Relaxed structures from a DFT study of a Si dangling bond (backed by three N) near the interface of Si3N4 on the polar faces of Al0.25Ga0.75N

They can include metastable forms and reference structures, such as a clean host or a free molecule. Learned potentials proposed many of the starting structures, and made any amorphous part.

A reaction's end (Al20FGa55H21N146Si50, net moment 1 μB), relaxed in r2SCAN:
293
Lattice="11.4786 0 0 -0.4415 11.4701 0 -0.3003 -0.2072 23.7841" pbc="T T T"
H 7.238 10.344 0.014
N 10.189 1.209 0.474
N 0.032 6.64 0.541
N 9.171 4.413 0.661
N 6.976 1.996 0.786
N 3.819 2.73 0.824
N 0.75 3.531 0.841
N 6.036 5.075 0.752
N 2.113 8.911 0.84
N 10.548 9.692 0.81
N 4.294 11.097 0.77
N 1.625 0.43 0.944
N 3.039 5.814 0.905
N 8.283 7.386 0.906
N 5.224 8.089 0.936
N 7.453 10.442 0.997
Ga 8.728 2.513 1.219
Al 0.385 1.683 1.348
Ga 10.109 7.87 1.313
Al 9.233 10.982 1.3
Ga 6.523 0.299 1.421
Ga 3.353 0.904 1.423
Ga 5.685 3.232 1.352
Ga 10.926 4.876 1.389
Ga 7.804 5.577 1.388
Al 4.783 6.315 1.435
Ga 1.703 7.112 1.422
Al 0.819 10.206 1.405
Ga 2.543 4.03 1.487
Ga 6.98 8.655 1.537
Ga 3.888 9.367 1.503
N 8.779 2.525 3.239
N 9.214 10.947 3.223
N 0.349 1.768 3.266
N 5.647 3.333 3.336
N 10.951 4.855 3.304
N 7.803 5.558 3.335
N 4.769 6.338 3.345
N 10.091 7.851 3.279
N 0.847 10.082 3.315
N 6.513 0.216 3.368
N 3.476 0.971 3.374
N 2.568 4.089 3.398
N 1.733 7.111 3.368
N 6.932 8.622 3.447
N 3.876 9.34 3.425
Ga 1.672 0.456 3.912
Ga 10.082 1.253 3.932
Ga 6.985 2.029 3.913
Ga 9.177 4.298 3.933
Al 6.068 5.066 3.946
Ga 10.529 9.659 3.922
Ga 3.904 2.764 3.981
Ga 0.783 3.529 3.965
Al 3.026 5.84 3.979
Ga -0.059 6.614 3.99
Ga 8.315 7.345 3.959
Al 5.196 8.094 4.003
Al 2.124 8.874 4
Ga 7.442 10.445 3.963
Ga 4.332 11.163 4.033
N 6.09 5.058 5.837
N 1.683 0.467 5.885
N 10.086 1.236 5.885
N 6.975 1.969 5.89
N 3.881 2.762 5.921
N 0.766 3.554 5.914
N 9.24 4.311 5.886
N 2.984 5.853 5.87
N -0.04 6.568 5.935
N 8.325 7.367 5.898
N 5.177 8.135 5.882
N 2.15 8.857 5.895
N 10.524 9.659 5.873
N 7.411 10.465 5.915
N 4.357 11.139 5.982
Al 6.537 0.225 6.525
Ga 8.749 2.509 6.503
Ga 5.66 3.271 6.523
Ga 2.557 4.053 6.533
Al 10.968 4.809 6.517
Ga 7.86 5.566 6.486
Ga 4.77 6.33 6.523
Al 1.705 7.107 6.504
Ga 10.099 7.883 6.526
Ga 6.967 8.651 6.495
Al 3.883 9.374 6.52
Ga 0.817 10.155 6.548
Ga 9.2 10.925 6.537
Ga 3.442 0.973 6.561
Ga 0.373 1.744 6.553
N 6.529 0.223 8.428
N 8.75 2.509 8.445
N 10.983 4.797 8.411
N 7.817 5.559 8.422
N 1.716 7.103 8.385
N 6.937 8.631 8.439
N 3.914 9.335 8.408
N 3.414 1.009 8.521
N 0.409 1.707 8.522
N 5.622 3.292 8.482
N 2.602 4.012 8.486
N 4.82 6.322 8.475
N 10.098 7.916 8.466
N 0.838 10.198 8.518
N 9.205 10.921 8.487
Ga 9.19 4.318 9.024
Al 6.101 5.038 9.049
Ga -0.05 6.608 9.027
Ga 8.306 7.365 9.01
Al 5.215 8.098 9.029
Ga 10.079 1.242 9.105
Ga 6.973 2.005 9.086
Al 3.893 2.762 9.103
Ga 0.832 3.522 9.134
Ga 3.013 5.821 9.093
Ga 2.147 8.866 9.115
Ga 7.42 10.414 9.079
Ga 4.302 11.141 9.063
Al 1.71 0.46 9.167
Ga 10.551 9.699 9.188
N 9.189 4.317 10.945
N 6.124 5.005 10.94
N -0.022 6.646 10.946
N 8.338 7.384 10.917
N 5.206 8.093 10.913
N 10.063 1.3 11.048
N 3.898 2.769 10.999
N 2.961 5.846 11.036
N 7.426 10.415 11.04
N 4.258 11.054 11.001
N 1.68 0.457 11.088
N 7.035 1.986 11.056
N 0.813 3.499 11.13
N 2.176 8.811 11.078
N 10.553 9.758 11.205
Ga 10.961 4.87 11.526
Ga 6.46 0.173 11.585
Al 8.782 2.583 11.576
Ga 5.665 3.233 11.631
Ga 7.856 5.624 11.582
Ga 4.78 6.278 11.556
Ga 10.093 7.904 11.601
Ga 6.98 8.6 11.561
Al 3.925 9.273 11.609
Ga 3.469 0.972 11.71
Al 0.346 1.709 11.652
Al 1.665 7.075 11.675
Ga 2.601 4.061 11.784
Ga 9.126 11.029 11.755
Ga 0.939 10.12 11.87
H 0.223 1.506 13.229
H 3.699 1.122 13.284
N 6.095 0.016 13.416
N 8.943 2.947 13.382
N 10.792 5.203 13.45
N 5.007 6.114 13.45
N 6.979 8.284 13.446
N 8.073 5.771 13.496
N 1.393 7.153 13.545
N 9.991 7.819 13.492
N 4.057 8.697 13.554
N 5.577 3.144 13.723
N 2.954 4.281 13.654
N 9.025 -0.003 13.796
N 1.574 9.832 13.811
H 6.55 3.396 13.936
H -0.017 4.536 13.869
Si 9.147 4.567 13.935
Si 8.394 7.417 14.006
Si 5.489 7.622 14.043
H 4.258 9.63 13.953
Si -0.215 6.843 14.115
Si 4.556 4.661 14.21
H 0.45 2.652 14.29
Si 2.383 8.343 14.317
H 9.324 10.971 14.349
Si 5.611 1.346 14.451
Si 6.959 11.183 14.478
Si 8.844 1.723 14.563
N 0.555 3.394 14.996
N 7.266 1.385 15.141
Si 2.176 3.902 15.119
Si 0.897 10.605 15.106
N 1.528 0.807 15.374
N 10.671 10.648 15.527
N 9.206 4.32 15.601
N 3.373 2.741 15.702
N 8.465 7.856 15.711
N 4.659 0.463 15.762
N 10.1 1.837 15.765
N 5.689 7.655 15.753
N 6.588 10.174 15.777
N 4.713 4.84 15.94
N -0.382 6.791 15.866
Si 10.623 3.459 16.024
N 2.808 8.041 16.004
Si -0.098 0.807 16.135
Si 3.026 1.181 16.141
H 9.04 5.107 16.214
N 1.957 5.255 16.248
Si 7.037 8.588 16.294
N 1.285 10.019 16.743
Si 4.545 3.348 16.832
Si 9.804 7.581 16.75
Si 4.373 7.924 16.752
Si 5.27 10.86 16.771
H 6.434 2.067 16.916
Si 0.505 5.754 17.003
Si 3.45 5.396 17.058
Si -0.366 10.194 17.147
Si 2.511 9.165 17.447
N 4.244 9.575 17.376
N 11.085 4.209 17.464
N 5.699 2.362 17.565
H 6.806 6.043 17.692
N 2.598 1.356 17.789
N 10.299 8.914 17.791
N -0.139 0.312 17.857
N 9.397 6.43 17.941
N 6.852 0.115 18.022
N 4.059 6.701 17.959
N 7.087 8.77 18.003
N 3.508 4.006 18.053
H 2.033 0.624 18.192
N 0.603 6.75 18.438
H 8.777 2.133 18.475
Si 7.923 5.977 18.648
Si 7.374 10.36 18.732
Si 2.691 2.735 18.797
Si 10.075 3.883 18.9
Si 5.907 1.268 18.994
N 9.659 2.2 18.979
N 8.367 4.406 19.151
Si 10.567 6.507 19.223
N 2.112 8.85 19.185
Si 10.37 0.677 19.274
N 8.983 10.669 19.357
Si 10.114 9.291 19.496
Si 6.511 8.124 19.57
Si 4.285 6.275 19.695
N 4.976 -0.079 19.803
N 1.317 3.031 19.828
Si 1.608 7.27 19.785
N 10.941 4.973 19.937
N 3.84 2.301 19.972
N 5.43 4.922 20.073
N 2.558 5.858 20.117
N 7.512 6.865 20.093
N 4.901 7.932 20.115
N 6.407 2.448 20.204
N 9.911 7.766 20.174
N 6.648 9.755 20.173
Si 7.197 3.965 20.312
N 2.149 0.321 20.363
N -0.021 9.888 20.448
Si 1.725 10.064 20.432
Si 1.144 4.66 20.467
Si 3.784 0.743 20.643
Si 4.927 3.369 20.625
Si 4.788 9.726 20.655
Si 1.135 1.598 20.906
N 10.997 0.931 20.991
H -0.381 10.701 20.964
Si 8.696 7.37 21.324
N 0.719 7.376 21.422
H 0.175 8.24 21.377
N 3.14 9.869 21.534
Si 7.273 10.098 21.768
N 8.378 0.291 22.006
N 7.435 4.214 21.984
N 0.811 4.844 22.202
N 9.563 6.033 22.217
N 8.23 8.759 22.172
N 4.075 0.937 22.326
H 7.57 0.851 22.303
N 4.522 3.636 22.271
N 5.538 10.149 22.262
Si 9.822 1.261 22.363
N 1.677 2.294 22.396
N 10.163 3.031 22.384
Si -0.165 6.25 22.487
Si 8.975 4.385 22.652
Si 5.64 4.977 22.723
F 4.427 6.189 22.651
Si 4.053 10.826 22.8
Si 3.439 2.418 22.878
Si 0.387 3.348 22.892
H 1.888 8.676 23.602
H 10.185 9.46 23.569
H 2.734 5.596 23.665
H 7.909 7.329 23.677
H 4.951 7.911 23.698

A reaction's end (Al20FGa55H21N146Si50, net moment 1 μB), relaxed in r2SCAN under constraints:
293
Lattice="11.4786 0 0 -0.4415 11.4701 0 -0.3003 -0.2072 23.7841" pbc="T T T"
H 7.28 10.319 0.015
N 10.201 1.205 0.471
N 0.049 6.634 0.535
N 9.179 4.41 0.674
N 6.992 1.983 0.778
N 3.83 2.719 0.832
N 0.757 3.53 0.832
N 6.089 5.039 0.763
N 2.131 8.896 0.839
N 10.567 9.685 0.811
N 4.305 11.078 0.774
N 1.639 0.42 0.94
N 3.105 5.821 0.905
N 8.311 7.375 0.915
N 5.258 8.043 0.931
N 7.474 10.428 1
Ga 8.744 2.5 1.234
Al 0.408 1.683 1.346
Ga 10.143 7.862 1.322
Al 9.254 10.973 1.305
Ga 6.538 0.279 1.415
Ga 3.363 0.892 1.432
Ga 5.69 3.191 1.385
Ga 2.578 4.093 1.446
Ga 10.952 4.876 1.392
Ga 7.841 5.577 1.435
Ga 1.773 7.067 1.399
Al 0.845 10.19 1.4
Al 4.788 6.278 1.47
Ga 6.995 8.638 1.536
Ga 3.909 9.328 1.49
N 8.792 2.517 3.245
N 9.232 10.94 3.225
N 0.362 1.76 3.263
N 5.663 3.323 3.349
N 10.967 4.849 3.305
N 10.108 7.844 3.285
N 0.865 10.076 3.314
N 6.529 0.208 3.364
N 3.493 0.959 3.378
N 2.581 4.073 3.388
N 7.825 5.55 3.361
N 4.815 6.324 3.376
N 1.743 7.107 3.373
N 6.952 8.615 3.447
N 3.899 9.323 3.419
Ga 1.686 0.447 3.912
Ga 10.1 1.245 3.934
Ga 7 2.014 3.923
Ga 9.202 4.288 3.945
Ga 10.55 9.652 3.923
Ga 3.905 2.758 3.979
Ga 0.807 3.523 3.957
Al 6.091 5.054 3.971
Al 3.043 5.83 3.953
Ga -0.035 6.609 3.99
Ga 8.336 7.345 3.971
Al 5.219 8.083 4.01
Al 2.141 8.861 3.994
Ga 7.459 10.437 3.963
Ga 4.347 11.147 4.029
N 1.695 0.462 5.885
N 10.099 1.23 5.887
N 6.988 1.96 5.895
N 3.895 2.754 5.922
N 0.779 3.547 5.912
N 9.255 4.302 5.895
N 6.108 5.045 5.855
N 2.999 5.845 5.861
N -0.028 6.56 5.938
N 8.338 7.361 5.907
N 5.193 8.13 5.889
N 2.165 8.852 5.894
N 10.538 9.653 5.875
N 7.424 10.458 5.915
N 4.37 11.131 5.98
Al 6.549 0.215 6.527
Ga 8.762 2.5 6.508
Ga 5.67 3.26 6.53
Ga 2.57 4.049 6.528
Al 10.984 4.803 6.518
Ga 7.876 5.559 6.494
Ga 4.779 6.322 6.521
Al 1.721 7.099 6.497
Ga 10.114 7.877 6.529
Ga 6.979 8.646 6.5
Al 3.895 9.367 6.52
Ga 0.832 10.148 6.546
Ga 9.213 10.918 6.537
Ga 3.454 0.966 6.558
Ga 0.386 1.739 6.553
N 6.538 0.217 8.43
N 8.758 2.503 8.449
N 10.993 4.791 8.413
N 7.827 5.554 8.428
N 1.727 7.098 8.382
N 6.946 8.627 8.443
N 3.922 9.33 8.409
N 3.423 1.003 8.521
N 0.418 1.702 8.524
N 5.631 3.285 8.487
N 2.612 4.007 8.484
N 4.829 6.316 8.476
N 10.107 7.912 8.469
N 0.847 10.193 8.518
N 9.213 10.915 8.489
Ga 9.2 4.312 9.025
Al 6.108 5.033 9.049
Ga -0.039 6.603 9.026
Ga 8.315 7.361 9.012
Al 5.223 8.092 9.028
Ga 10.088 1.236 9.107
Ga 6.981 1.999 9.089
Al 3.9 2.757 9.103
Ga 0.842 3.517 9.133
Ga 3.021 5.816 9.091
Ga 2.155 8.86 9.113
Ga 7.429 10.409 9.081
Ga 4.31 11.136 9.063
Al 1.719 0.455 9.166
Ga 10.56 9.694 9.188
N 9.194 4.313 10.947
N 6.128 5.001 10.942
N -0.018 6.643 10.947
N 8.342 7.382 10.919
N 5.209 8.088 10.914
N 10.068 1.296 11.05
N 3.902 2.766 11.002
N 2.964 5.842 11.037
N 7.43 10.412 11.041
N 4.262 11.05 11.002
N 1.686 0.454 11.091
N 7.039 1.982 11.059
N 0.818 3.495 11.131
N 2.179 8.807 11.079
N 10.558 9.756 11.206
Ga 10.966 4.867 11.525
Ga 6.464 0.168 11.587
Al 8.786 2.579 11.575
Ga 5.669 3.23 11.632
Ga 7.86 5.621 11.58
Ga 4.783 6.273 11.556
Ga 10.097 7.902 11.599
Ga 6.982 8.597 11.561
Al 3.927 9.269 11.607
Ga 3.475 0.969 11.71
Al 0.351 1.707 11.653
Al 1.669 7.071 11.676
Ga 2.603 4.058 11.785
Ga 9.13 11.026 11.755
Ga 0.943 10.118 11.868
H 0.226 1.508 13.23
H 3.714 1.123 13.287
N 6.092 0.01 13.417
N 8.94 2.945 13.381
N 10.79 5.201 13.449
N 6.975 8.283 13.446
N 8.071 5.771 13.494
N 5.005 6.111 13.452
N 1.39 7.152 13.546
N 9.988 7.819 13.491
N 4.054 8.694 13.555
N 5.573 3.144 13.725
N 2.949 4.28 13.659
N 9.021 -0.004 13.798
N 1.572 9.832 13.812
H 6.546 3.395 13.941
H -0.019 4.536 13.87
Si 9.144 4.566 13.931
Si 8.391 7.417 14.003
Si 5.485 7.621 14.043
H 4.256 9.628 13.951
Si -0.218 6.842 14.113
Si 4.552 4.66 14.213
H 0.445 2.654 14.293
Si 2.379 8.343 14.317
Si 5.604 1.344 14.446
H 9.32 10.972 14.351
Si 6.955 11.183 14.481
Si 8.837 1.722 14.561
N 0.549 3.393 15.002
N 7.259 1.385 15.141
Si 2.171 3.902 15.123
Si 0.892 10.606 15.105
N 1.523 0.807 15.374
N 10.666 10.651 15.525
N 9.196 4.32 15.599
N 3.368 2.74 15.705
N 8.459 7.858 15.708
N 4.656 0.465 15.765
N 10.093 1.838 15.763
N 5.683 7.655 15.754
N 6.584 10.177 15.783
N 4.706 4.839 15.945
N -0.391 6.791 15.863
Si 10.612 3.459 16.024
N 2.803 8.043 16.006
Si -0.103 0.81 16.132
Si 3.021 1.179 16.14
H 9.036 5.112 16.206
N 1.948 5.252 16.256
Si 7.03 8.589 16.293
Si 9.798 7.584 16.745
N 1.277 10.02 16.745
Si 4.54 3.345 16.835
Si 4.367 7.925 16.752
Si 5.264 10.863 16.774
H 6.427 2.064 16.921
Si 0.492 5.755 17.003
Si 3.443 5.393 17.065
Si -0.374 10.199 17.146
Si 2.503 9.165 17.448
N 4.238 9.577 17.381
N 11.067 4.211 17.464
N 5.7 2.367 17.575
H 6.793 6.044 17.692
N 2.596 1.35 17.79
N 10.285 8.921 17.785
N -0.15 0.317 17.856
N 9.384 6.433 17.935
N 6.851 0.12 18.026
N 4.057 6.702 17.96
N 7.079 8.767 18.005
N 3.502 3.998 18.056
H 2.038 0.614 18.193
N 0.581 6.76 18.43
H 8.746 2.136 18.487
Si 7.914 5.991 18.644
Si 7.367 10.36 18.732
Si 2.669 2.731 18.794
Si 10.054 3.887 18.901
Si 5.913 1.275 19.003
N 9.636 2.206 18.975
N 8.345 4.426 19.184
Si 10.552 6.514 19.221
N 2.1 8.847 19.183
Si 10.356 0.686 19.271
N 8.972 10.675 19.357
Si 10.1 9.298 19.489
Si 6.493 8.126 19.569
Si 4.256 6.289 19.698
N 4.976 -0.057 19.805
N 1.285 3.027 19.814
Si 1.588 7.267 19.781
N 10.918 4.979 19.928
N 3.794 2.305 19.996
N 5.414 4.917 20.055
N 2.53 5.84 20.071
N 7.487 6.86 20.1
N 4.885 7.935 20.121
N 6.386 2.479 20.223
N 9.88 7.775 20.162
N 6.638 9.755 20.171
Si 7.112 4.035 20.291
N 2.133 0.319 20.36
N -0.036 9.888 20.444
Si 1.711 10.063 20.429
Si 1.121 4.658 20.451
Si 4.884 3.371 20.618
Si 3.767 0.734 20.653
Si 4.777 9.734 20.656
Si 1.122 1.599 20.9
N 10.982 0.937 20.992
H -0.395 10.701 20.96
Si 8.683 7.376 21.32
H 0.135 8.23 21.344
N 0.678 7.368 21.387
N 3.135 9.897 21.517
Si 7.256 10.096 21.769
N 8.367 0.286 22.014
N 7.37 4.292 22.025
N 0.781 4.836 22.177
N 9.546 6.034 22.216
N 8.204 8.75 22.178
N 4.067 0.939 22.334
N 4.508 3.642 22.279
N 5.529 10.153 22.259
H 7.564 0.831 22.352
Si 9.809 1.258 22.366
N 1.665 2.297 22.39
N 10.121 3.038 22.377
Si -0.163 6.248 22.486
F 3.376 6.814 22.615
Si 8.97 4.403 22.68
Si 5.778 4.771 22.77
Si 4.047 10.824 22.806
Si 3.419 2.408 22.893
Si 0.374 3.355 22.888
H 3.055 6.162 23.352
H 1.928 8.633 23.604
H 10.211 9.453 23.571
H 7.946 7.324 23.688
H 4.934 7.841 23.691

A reaction's end (Al20FGa55H21N146Si50, net moment 1 μB), relaxed in r2SCAN:
293
Lattice="11.4786 0 0 -0.4415 11.4701 0 -0.3003 -0.2072 23.7841" pbc="T T T"
H 7.257 10.321 0.008
N 10.195 1.199 0.462
N 0.043 6.635 0.519
N 9.166 4.407 0.665
N 6.978 1.983 0.76
N 3.821 2.722 0.819
N 0.744 3.523 0.825
N 6.086 5.015 0.764
N 3.09 5.807 0.843
N 2.12 8.904 0.828
N 10.553 9.684 0.808
N 4.298 11.082 0.764
N 1.631 0.42 0.927
N 8.287 7.374 0.901
N 5.229 8.053 0.907
N 7.458 10.426 0.992
Ga 8.733 2.489 1.244
Al 0.388 1.67 1.344
Ga 10.122 7.863 1.322
Al 9.239 10.974 1.305
Ga 6.532 0.283 1.42
Ga 3.353 0.886 1.431
Ga 5.684 3.171 1.412
Ga 10.933 4.874 1.399
Ga 7.846 5.574 1.446
Al 4.816 6.287 1.445
Ga 1.722 7.099 1.401
Al 0.824 10.197 1.403
Ga 2.542 4.028 1.475
Ga 6.984 8.642 1.54
Ga 3.896 9.347 1.494
N 9.219 10.938 3.222
N 0.355 1.757 3.26
N 8.775 2.518 3.251
N 10.955 4.843 3.309
N 4.782 6.317 3.336
N 1.749 7.097 3.348
N 10.097 7.842 3.282
N 0.856 10.071 3.311
N 6.518 0.209 3.364
N 3.482 0.961 3.374
N 5.65 3.32 3.355
N 2.573 4.084 3.383
N 7.807 5.552 3.362
N 6.933 8.611 3.444
N 3.886 9.324 3.414
Ga 1.675 0.444 3.92
Ga 10.087 1.245 3.936
Ga 6.993 2.011 3.943
Ga 10.536 9.651 3.928
Ga 3.897 2.753 3.993
Ga 0.786 3.517 3.97
Ga 9.187 4.285 3.957
Al 6.076 5.053 3.971
Al 3.031 5.828 3.98
Ga -0.049 6.604 3.989
Ga 8.325 7.346 3.978
Al 5.203 8.083 4.007
Al 2.132 8.862 3.995
Ga 7.449 10.437 3.97
Ga 4.338 11.15 4.035
N 1.689 0.459 5.889
N 10.092 1.228 5.889
N 6.977 1.958 5.908
N 3.885 2.754 5.927
N 0.773 3.544 5.919
N 9.246 4.304 5.905
N 6.094 5.048 5.851
N 2.991 5.844 5.869
N -0.03 6.559 5.935
N 8.328 7.361 5.911
N 5.181 8.125 5.883
N 2.157 8.847 5.891
N 10.532 9.652 5.878
N 7.413 10.457 5.92
N 4.362 11.128 5.983
Al 6.54 0.213 6.537
Ga 8.756 2.499 6.515
Ga 5.662 3.261 6.538
Ga 2.56 4.045 6.542
Al 10.977 4.803 6.524
Ga 7.866 5.559 6.5
Ga 4.773 6.323 6.533
Al 1.711 7.099 6.506
Ga 10.107 7.875 6.531
Ga 6.97 8.645 6.504
Al 3.886 9.365 6.523
Ga 9.205 10.917 6.542
Ga 3.446 0.963 6.567
Ga 0.378 1.734 6.561
Ga 0.824 10.146 6.553
N 6.53 0.216 8.438
N 10.989 4.791 8.418
N 7.818 5.554 8.435
N 1.721 7.098 8.388
N 6.938 8.626 8.447
N 3.918 9.328 8.412
N 3.418 1.004 8.529
N 0.414 1.7 8.532
N 8.753 2.502 8.456
N 5.624 3.287 8.494
N 2.607 4.007 8.494
N 4.823 6.318 8.483
N 10.102 7.91 8.472
N 0.845 10.193 8.525
N 9.208 10.915 8.494
Ga 9.195 4.312 9.029
Ga -0.046 6.603 9.031
Ga 8.31 7.36 9.015
Al 5.218 8.093 9.035
Ga 10.083 1.235 9.112
Ga 6.977 1.999 9.093
Al 3.895 2.756 9.111
Ga 0.835 3.516 9.139
Al 6.103 5.033 9.057
Ga 3.016 5.816 9.098
Ga 2.15 8.86 9.118
Ga 7.424 10.409 9.084
Ga 4.304 11.134 9.068
Al 1.714 0.455 9.175
Ga 10.556 9.693 9.19
N 6.126 5.003 10.948
N 8.341 7.382 10.924
N 5.209 8.089 10.92
N 3.901 2.765 11.008
N 9.191 4.314 10.953
N 2.963 5.842 11.042
N -0.019 6.643 10.952
N 7.429 10.412 11.046
N 4.259 11.049 11.009
N 1.688 0.457 11.103
N 10.067 1.297 11.057
N 7.037 1.981 11.065
N 0.815 3.496 11.138
N 2.179 8.806 11.084
N 10.558 9.756 11.21
Ga 10.964 4.867 11.528
Ga 6.464 0.167 11.587
Al 8.784 2.58 11.58
Ga 5.669 3.231 11.633
Ga 7.859 5.621 11.583
Ga 4.781 6.274 11.558
Ga 10.097 7.903 11.601
Ga 6.983 8.598 11.563
Al 3.927 9.269 11.611
Ga 3.477 0.97 11.715
Al 0.348 1.708 11.659
Al 1.668 7.072 11.678
Ga 2.601 4.058 11.784
Ga 9.13 11.025 11.757
Ga 0.941 10.117 11.869
H 0.221 1.518 13.238
H 3.752 1.135 13.297
N 6.091 0.004 13.418
N 8.937 2.948 13.387
N 10.791 5.202 13.455
N 8.072 5.772 13.5
N 5.005 6.112 13.455
N 1.394 7.151 13.55
N 9.992 7.819 13.495
N 6.979 8.284 13.451
N 4.058 8.694 13.559
N 5.574 3.146 13.725
N 2.952 4.276 13.658
N 9.017 0.001 13.806
N 1.579 9.832 13.814
H 6.547 3.393 13.943
H -0.018 4.536 13.871
Si 9.144 4.567 13.936
Si 8.395 7.417 14.004
Si 5.489 7.62 14.042
H 4.261 9.629 13.952
Si -0.214 6.843 14.113
Si 4.556 4.657 14.209
H 0.439 2.654 14.291
Si 2.383 8.344 14.315
Si 5.591 1.341 14.435
H 9.317 10.974 14.353
Si 6.953 11.187 14.482
Si 8.831 1.723 14.565
N 0.55 3.388 15.005
N 7.25 1.387 15.141
Si 2.172 3.897 15.117
Si 0.897 10.606 15.103
N 1.525 0.809 15.369
N 10.671 10.648 15.525
N 9.199 4.323 15.605
N 3.37 2.738 15.707
N 8.466 7.859 15.712
N 4.654 0.463 15.768
N 10.089 1.838 15.768
N 5.69 7.655 15.755
N 6.586 10.178 15.784
N 4.711 4.837 15.942
N -0.381 6.795 15.867
Si 10.613 3.459 16.027
N 2.806 8.047 16.006
Si -0.103 0.811 16.125
Si 3.022 1.177 16.138
H 9.045 5.121 16.207
N 1.951 5.253 16.243
Si 7.037 8.591 16.289
Si 9.808 7.589 16.745
Si 4.371 7.931 16.744
N 1.286 10.029 16.747
Si 4.54 3.346 16.834
Si 5.267 10.865 16.771
H 6.421 2.064 16.913
Si 3.444 5.395 17.047
Si 0.501 5.753 16.999
Si -0.366 10.203 17.145
Si 2.509 9.169 17.444
N 4.245 9.578 17.383
N 11.073 4.213 17.468
N 5.701 2.369 17.577
H 6.817 6.048 17.682
N 2.596 1.351 17.788
N 10.307 8.918 17.791
N -0.145 0.32 17.851
N 9.404 6.437 17.939
N 4.052 6.702 17.947
N 6.862 0.124 18.024
N 7.091 8.771 18.002
N 3.494 4.006 18.051
H 2.032 0.617 18.19
N 0.612 6.742 18.44
H 8.761 2.142 18.456
Si 7.932 5.999 18.641
Si 7.379 10.363 18.728
Si 2.665 2.736 18.783
Si 10.064 3.888 18.905
Si 5.93 1.277 18.999
N 9.637 2.209 18.969
N 8.357 4.435 19.196
Si 10.572 6.515 19.221
N 2.107 8.852 19.182
Si 10.363 0.69 19.263
N 8.983 10.673 19.354
Si 10.115 9.299 19.493
Si 6.504 8.133 19.562
Si 4.281 6.29 19.665
N 4.983 -0.051 19.801
N 1.286 3.032 19.807
Si 1.612 7.271 19.783
N 10.93 4.981 19.937
N 3.786 2.318 19.993
N 5.426 4.905 19.997
N 2.573 5.865 20.136
N 7.499 6.868 20.093
N 4.893 7.939 20.1
N 6.39 2.484 20.226
N 9.906 7.773 20.169
N 6.643 9.761 20.166
Si 7.099 4.054 20.274
N 2.144 0.32 20.357
Si 1.719 10.066 20.427
Si 1.128 4.657 20.457
N -0.025 9.889 20.453
Si 3.775 0.748 20.64
Si 4.886 3.381 20.592
Si 4.786 9.74 20.645
Si 1.124 1.598 20.889
N 10.989 0.942 20.974
H -0.385 10.705 20.965
Si 8.693 7.382 21.314
N 0.715 7.371 21.409
H 0.18 8.241 21.373
N 3.14 9.879 21.52
Si 7.265 10.1 21.764
N 8.368 0.287 22.003
N 7.34 4.329 22.028
N 0.798 4.838 22.189
N 9.544 6.029 22.206
N 8.212 8.754 22.168
H 7.567 0.834 22.343
N 4.077 0.942 22.321
N 4.498 3.66 22.263
N 5.532 10.149 22.253
Si 9.819 1.245 22.367
N 1.666 2.301 22.379
N 10.111 3.041 22.366
F 5.416 6.208 22.44
Si -0.17 6.25 22.481
Si 8.959 4.407 22.68
Si 5.791 4.683 22.812
Si 4.05 10.825 22.799
Si 3.415 2.402 22.88
Si 0.36 3.346 22.881
H 2.737 5.563 23.605
H 1.888 8.681 23.589
H 10.199 9.457 23.567
H 7.924 7.327 23.674
H 4.976 7.903 23.672
